Relaxed surfaces of AgIn2AsSe2 (Cc)

Miller indices refer to the conventional cell with roughly a = 7.5 Å, b = 12.9 Å, c = 7.5 Å, beta = 109.5°. A slab's termination, or an adsorbate's site, needn't be the most stable one. Unless it was free, the lattice is the bulk crystal's, which may come from another functional.

A (101) slab (10 Ag, 10 As, 20 In and 20 Se atoms), relaxed in r2SCAN with the first 12 atoms held:
60
Lattice="12.0375 0 0 0 12.9883 0 0 0 23.1593" pbc="T T F"
In 2.921 9.662 11.546
In 8.939 9.821 11.546
In 9.096 0.982 11.569
Ag 3.035 1.075 11.578
Se 7.522 3.197 11.555
Se 1.503 3.297 11.555
Ag 9.054 5.419 11.578
In 3.078 5.512 11.569
As 1.438 7.548 11.614
Se 7.552 7.615 11.583
Se 1.534 11.868 11.583
As 7.457 11.935 11.614
As 7.348 7.508 6.653
As 1.33 11.975 6.653
Se 1.416 3.182 7.206
Se 7.435 3.312 7.206
Se 1.447 7.694 7.23
Se 7.466 11.788 7.23
In 2.636 0.919 7.711
In 8.654 5.575 7.711
In 8.529 9.471 7.729
In 2.51 10.012 7.729
Ag 8.601 1.085 7.881
Ag 2.583 5.409 7.881
Ag 6.491 7.561 9.103
Ag 0.473 11.922 9.103
In 5.953 3.236 9.327
In 11.972 3.258 9.327
In 0.021 7.482 9.396
Se 4.535 9.735 9.417
Se 10.554 9.748 9.417
In 6.04 12 9.396
Se 10.681 0.991 9.454
As 4.49 1.098 9.483
As 10.509 5.397 9.483
Se 4.662 5.503 9.454
Se 4.748 0.971 13.715
In 11.964 3.186 13.727
In 5.945 3.308 13.727
Se 10.766 5.523 13.715
In 5.974 7.483 13.73
Se 10.55 9.711 13.688
Se 4.531 9.772 13.688
In 11.992 12 13.73
As 10.431 1.097 13.786
As 4.413 5.398 13.786
Ag 0.6 7.574 14.038
Ag 6.619 11.909 14.038
In 2.648 0.976 15.161
In 8.667 5.518 15.161
Ag 8.517 0.886 15.45
Ag 2.498 5.609 15.45
In 2.488 9.694 15.366
In 8.507 9.788 15.366
Se 1.475 3.168 15.827
Se 7.494 3.326 15.827
As 7.329 7.564 16.011
As 1.311 11.918 16.011
Se 1.442 7.7 16.482
Se 7.461 11.783 16.482

A (010) slab (4 Ag, 4 As, 8 In and 8 Se atoms), relaxed in r2SCAN:
24
Lattice="7.4144 0 0 2.3389 7.0552 0 0 0 25.4234" pbc="T T F"
As 4.967 6.264 6.907
Se 7.281 2.627 7.334
In 0.424 0.149 7.765
Ag 4.98 3.943 7.864
In 5.885 6.876 9.249
In 8.421 3.427 9.529
Se 8.47 6.109 9.472
Se 3.548 2.55 9.558
Se 4.855 6.127 11.549
As 7.256 2.529 11.652
In 4.844 3.512 11.737
Ag 2.377 7.03 11.693
In 8.551 3.512 13.687
Ag 6.084 7.03 13.73
As 3.549 2.529 13.772
Se 8.562 6.127 13.875
Se 7.255 2.55 15.865
In 4.714 3.427 15.895
Se 4.763 6.109 15.952
In 9.593 6.876 16.175
Ag 8.687 3.943 17.559
In 4.131 0.149 17.658
Se 3.574 2.627 18.09
As 8.674 6.264 18.516

A (110) slab (4 Ag, 4 As, 8 In and 8 Se atoms), relaxed in r2SCAN with the first 8 atoms held:
24
Lattice="7.4144 0 0 1.1695 7.3904 0 0 0 26.0004" pbc="T T F"
Se 7.357 4.08 11.287
Ag 1.198 6.453 11.575
Se 3.691 5.991 12.33
Ag 3.735 0.952 12.601
Se 6.228 0.57 13.4
In 7.33 2.911 13.712
Se 2.48 2.485 14.434
In 3.764 4.866 14.69
Se 1.068 4.004 7.075
In 2.221 5.995 8.07
Se 4.837 5.723 8.199
In 4.755 0.605 8.945
In 1.133 2.724 9.3
As 7.288 0.433 9.363
As 3.455 2.239 10.398
In 4.827 4.438 10.621
As 6.185 4.36 15.514
In 7.393 6.692 15.744
As 2.478 6.334 16.385
In 2.59 1.164 16.947
Ag 6.783 2.74 17.408
Se 5.058 0.72 17.56
Ag 2.021 4.445 17.887
Se 1.412 2.291 18.911

A (33-1) slab (10 Ag, 10 As, 20 In and 20 Se atoms), relaxed in r2SCAN with the first 12 atoms held:
60
Lattice="7.4824 0 0 0.2153 21.1165 0 0 0 23.1898" pbc="T T F"
In 0.412 14.012 11.5
Se 0.378 0.824 11.604
Ag 0.365 3.469 11.581
Se 5.335 4.344 11.565
Ag 5.402 6.989 11.588
Se 2.862 7.904 11.568
In 2.832 10.601 11.611
In 5.61 17.529 11.599
Se 3.057 18.461 11.618
In 2.862 0.041 11.69
As 0.379 11.412 11.654
As 5.454 14.931 11.683
As 0.105 0.86 6.767
As 2.821 18.439 6.773
Se 0.213 11.409 7.059
Se 2.961 7.844 7.23
Se 5.261 14.989 7.331
Se 5.374 4.32 7.393
In 2.472 20.824 7.624
Ag 2.426 10.393 7.806
In 0.288 3.096 7.889
Ag 7.559 13.845 7.921
In 4.913 17.529 7.872
In 5.19 6.859 8.013
Ag 1.949 17.799 9.126
Ag 6.91 0.129 9.153
In 1.581 7.029 9.276
In 6.83 10.694 9.319
Se 4.05 0.781 9.399
Se 6.729 18.522 9.433
In 3.995 3.422 9.488
Se 4.204 11.426 9.481
In 4.197 14.146 9.534
Se 1.75 15.071 9.52
As 1.628 4.446 9.603
As 6.712 8.055 9.637
In 4.229 3.33 13.746
Se 1.73 4.444 13.698
Se 6.694 8.069 13.693
Se 4.214 11.485 13.686
Se 1.8 14.87 13.693
In 6.763 20.938 13.697
In 1.634 7.104 13.823
As 4.081 0.749 13.865
In 1.698 17.651 13.868
As 6.671 18.333 13.851
Ag 6.864 10.814 13.96
Ag 4.642 14.337 14.019
In 7.467 3.258 15.229
In 5.086 6.771 15.199
In 2.654 10.304 15.314
In 7.58 13.879 15.356
Ag 5.115 17.024 15.418
Ag 2.741 20.536 15.407
Se 0.306 0.829 15.837
As 5.252 4.318 16.002
As 2.828 7.812 16.047
Se 2.841 18.09 16.085
Se 0.567 11.461 16.252
Se 5.488 14.647 16.45
